Relaxed structures: P63mc BeO(10-10) on C2/c ZnSiO3(100)

4 cells of BeO(10-10) on 1 of ZnSiO3(100), with [1-210] along [001]; the film is strained by +4.3% and −1.7% in the plane and −0.2% along its normal. The learned potential PET-MAD placed the film on the substrate, for up to three pairs of terminations. DFT then relaxed up to 6 Å on each side of the interface, with the rest of the substrate held and the rest of the film rigid, and the same atoms of each slab alone.

The interface (56 Be, 104 O, 16 Si and 16 Zn atoms), relaxed in r2SCAN+rVV10:
192
Lattice="5.2836 0 0 0 9.1084 0 0 0 48" pbc="T T F"
Zn 5.172 0.915 7.318
O 0.855 2.437 7.649
Zn 0.038 6.565 7.65
O 3.457 6.562 7.61
O 3.376 0.818 7.793
O 0.697 8.326 7.849
O 4.047 4.088 7.936
O 1.326 5.003 7.895
Si 2.955 5.248 8.349
Si 0.297 3.71 8.377
Si 3.31 0.793 9.374
Si 0.705 8.4 9.489
O 4.833 0.364 9.942
O 0.362 3.775 10.014
O 2.956 5.303 9.99
O 0.28 6.927 10.046
O 2.199 8.814 9.954
O 2.929 2.171 10.138
Zn 1.35 2.385 11.147
Zn 3.999 3.555 11.149
Zn 3.976 6.663 11.118
Zn 1.368 5.464 11.188
O 5.099 2.204 12.265
O 2.351 3.783 12.282
O 4.993 5.326 12.282
O 2.457 6.904 12.265
O 3.324 0.255 12.452
O 0.682 8.853 12.452
Si 4.79 0.774 12.945
Si 2.149 8.335 12.945
Si 2.346 3.781 13.913
Si 4.987 5.328 13.913
O 3.812 4.299 14.406
O 1.171 4.809 14.406
O 4.785 0.771 14.576
O 2.037 2.35 14.593
O 4.679 6.758 14.593
O 2.143 8.337 14.576
Zn 3.119 0.946 15.696
Zn 0.477 2.155 15.696
Zn 3.119 6.954 15.696
Zn 0.477 8.162 15.696
O 1.452 0.771 16.815
O 4.2 2.35 16.799
O 1.559 6.758 16.799
O 4.094 8.337 16.815
O 2.425 4.299 16.986
O 5.067 4.809 16.986
Si 3.892 3.781 17.479
Si 1.25 5.328 17.479
Si 1.447 0.774 18.447
Si 4.089 8.335 18.447
O 2.913 0.255 18.939
O 0.272 8.853 18.939
O 1.11 2.203 19.11
O 3.894 3.803 19.123
O 1.275 5.3 19.111
O 3.788 6.886 19.089
Zn 2.192 3.583 20.112
Zn 2.274 6.736 20.232
Zn 4.876 2.415 20.276
Zn 4.893 5.557 20.257
O 0.673 6.988 21.161
O 3.274 2.23 21.309
O 0.643 3.813 21.343
O 1.419 0.327 21.513
O 4.053 8.836 21.456
O 3.316 5.61 21.56
Si 2.907 0.79 21.967
Si 0.273 8.33 21.973
Si 0.704 3.684 22.974
Si 3.373 5.31 23.139
O 2.28 4.05 23.421
O 4.871 4.764 23.533
O 0.195 8.094 23.53
O 2.966 0.864 23.606
O 0.228 2.286 23.574
Zn 3.669 2.625 24.063
O 3.044 6.381 24.289
Zn 3.773 8.298 24.266
Be 3.272 6.357 25.926
O 3.361 3.269 26.012
O 0.71 3.356 26.115
Be 0.703 1.838 26.202
Be 0.684 6.378 26.237
O 0.697 7.893 26.2
O 3.358 7.987 26.16
Be 3.333 1.777 26.406
Be 2.01 3.97 26.705
Be 4.687 3.977 26.705
O 2.012 5.661 26.744
O 4.624 5.668 26.702
O 1.997 1.118 26.805
O 4.681 1.117 26.796
Be 1.998 8.502 26.797
Be 4.695 8.489 26.849
Be 2.029 6.246 28.347
Be 4.639 6.243 28.34
Be 2.005 1.715 28.413
Be 4.678 1.72 28.413
O 2.035 3.394 28.355
O 4.656 3.399 28.355
O 2.029 7.946 28.397
O 4.658 7.943 28.41
O 0.699 1.124 29.148
O 3.343 1.129 29.134
Be 0.702 3.969 29.114
Be 3.343 3.965 29.127
O 0.693 5.673 29.111
O 3.338 5.669 29.126
Be 0.705 8.492 29.146
Be 3.339 8.503 29.146
Be 0.7 1.69 30.686
Be 3.342 1.69 30.686
O 0.7 3.396 30.683
O 3.342 3.396 30.683
Be 0.7 6.245 30.686
Be 3.342 6.245 30.686
O 0.7 7.95 30.683
O 3.342 7.95 30.683
O 2.021 1.119 31.467
O 4.663 1.119 31.467
Be 2.021 3.968 31.463
Be 4.663 3.968 31.463
O 2.021 5.673 31.467
O 4.663 5.673 31.467
Be 2.021 8.522 31.463
Be 4.663 8.522 31.463
Be 2.021 1.69 33.01
Be 4.663 1.69 33.01
O 2.021 3.396 33.007
O 4.663 3.396 33.007
Be 2.021 6.245 33.01
Be 4.663 6.245 33.01
O 2.021 7.95 33.007
O 4.663 7.95 33.007
O 0.7 1.119 33.791
O 3.342 1.119 33.791
Be 0.7 3.968 33.787
Be 3.342 3.968 33.787
O 0.7 5.673 33.791
O 3.342 5.673 33.791
Be 0.7 8.522 33.787
Be 3.342 8.522 33.787
Be 0.7 1.69 35.335
Be 3.342 1.69 35.335
O 0.7 3.396 35.331
O 3.342 3.396 35.331
Be 0.7 6.245 35.335
Be 3.342 6.245 35.335
O 0.7 7.95 35.331
O 3.342 7.95 35.331
O 2.021 1.119 36.115
O 4.663 1.119 36.115
Be 2.021 3.968 36.111
Be 4.663 3.968 36.111
O 2.021 5.673 36.115
O 4.663 5.673 36.115
Be 2.021 8.522 36.111
Be 4.663 8.522 36.111
Be 2.02 1.673 37.667
Be 4.662 1.673 37.667
O 2.021 3.393 37.66
O 4.662 3.393 37.66
Be 2.02 6.227 37.667
Be 4.662 6.227 37.667
O 2.021 7.947 37.66
O 4.662 7.947 37.66
O 0.699 1.109 38.42
O 3.341 1.109 38.42
Be 0.699 3.984 38.389
Be 3.341 3.984 38.389
O 0.699 5.663 38.42
O 3.341 5.663 38.42
Be 0.699 8.538 38.389
Be 3.341 8.538 38.389
O 0.699 3.39 40.02
O 3.34 3.39 40.02
O 0.699 7.945 40.02
O 3.34 7.945 40.02
Be 0.7 1.667 40.072
Be 3.342 1.667 40.072
Be 0.7 6.221 40.072
Be 3.342 6.221 40.072
Be 2.019 4.128 40.48
Be 4.661 4.128 40.48
Be 2.019 8.682 40.48
Be 4.661 8.682 40.48
O 2.021 1.07 40.695
O 4.662 1.07 40.695
O 2.021 5.624 40.695
O 4.662 5.624 40.695

The strained slab of P63mc BeO(10-10) alone (56 Be and 56 O atoms), relaxed in r2SCAN+rVV10:
112
Lattice="5.2836 0 0 0 9.1084 0 0 0 28" pbc="T T F"
O 0.702 3.343 6.694
O 3.344 3.343 6.694
O 0.702 7.897 6.694
O 3.344 7.897 6.694
Be 0.702 1.847 6.898
Be 3.344 1.847 6.898
Be 0.702 6.402 6.898
Be 3.344 6.402 6.898
Be 2.023 3.941 7.309
Be 4.665 3.941 7.309
Be 2.023 8.495 7.309
Be 4.665 8.495 7.309
O 2.023 1.115 7.365
O 4.665 1.115 7.365
O 2.023 5.669 7.365
O 4.665 5.669 7.365
Be 2.023 1.701 9.001
Be 4.665 1.701 9.001
O 2.023 3.381 8.976
O 4.665 3.382 8.976
Be 2.023 6.255 9.001
Be 4.665 6.255 9.001
O 2.023 7.936 8.976
O 4.665 7.936 8.976
O 0.702 1.113 9.734
O 3.344 1.113 9.734
Be 0.702 3.942 9.727
Be 3.344 3.942 9.727
O 0.702 5.667 9.734
O 3.344 5.667 9.734
Be 0.702 8.496 9.727
Be 3.344 8.496 9.727
Be 0.703 1.684 11.287
Be 3.344 1.684 11.287
O 0.703 3.389 11.284
O 3.345 3.389 11.284
Be 0.703 6.238 11.287
Be 3.344 6.238 11.287
O 0.703 7.943 11.284
O 3.345 7.943 11.284
O 2.024 1.112 12.068
O 4.666 1.112 12.068
Be 2.024 3.961 12.064
Be 4.665 3.961 12.064
O 2.024 5.666 12.068
O 4.666 5.666 12.068
Be 2.024 8.515 12.064
Be 4.665 8.515 12.064
Be 2.024 1.684 13.611
Be 4.665 1.684 13.611
O 2.024 3.389 13.608
O 4.665 3.389 13.608
Be 2.024 6.238 13.611
Be 4.665 6.238 13.611
O 2.024 7.943 13.608
O 4.665 7.943 13.608
O 0.703 1.112 14.392
O 3.345 1.112 14.392
Be 0.703 3.961 14.388
Be 3.344 3.961 14.388
O 0.703 5.666 14.392
O 3.345 5.666 14.392
Be 0.703 8.515 14.388
Be 3.344 8.515 14.388
Be 0.703 1.684 15.936
Be 3.344 1.684 15.936
O 0.703 3.389 15.932
O 3.345 3.389 15.932
Be 0.703 6.238 15.936
Be 3.344 6.238 15.936
O 0.703 7.943 15.932
O 3.345 7.943 15.932
O 2.024 1.112 16.716
O 4.666 1.112 16.716
Be 2.024 3.961 16.713
Be 4.665 3.961 16.713
O 2.024 5.666 16.716
O 4.666 5.666 16.716
Be 2.024 8.515 16.713
Be 4.665 8.515 16.713
Be 2.023 1.667 18.268
Be 4.665 1.667 18.268
O 2.023 3.387 18.261
O 4.665 3.387 18.261
Be 2.023 6.221 18.268
Be 4.665 6.221 18.268
O 2.023 7.941 18.261
O 4.665 7.941 18.261
O 0.701 1.102 19.021
O 3.343 1.102 19.021
Be 0.702 3.977 18.99
Be 3.344 3.977 18.99
O 0.701 5.656 19.021
O 3.343 5.656 19.021
Be 0.702 8.532 18.99
Be 3.344 8.532 18.99
O 0.701 3.384 20.621
O 3.343 3.384 20.621
O 0.701 7.938 20.621
O 3.343 7.938 20.621
Be 0.703 1.661 20.674
Be 3.344 1.661 20.674
Be 0.703 6.215 20.674
Be 3.344 6.215 20.674
Be 2.022 4.121 21.081
Be 4.664 4.121 21.081
Be 2.022 8.675 21.081
Be 4.664 8.675 21.081
O 2.023 1.063 21.296
O 4.665 1.063 21.296
O 2.023 5.617 21.296
O 4.665 5.617 21.296
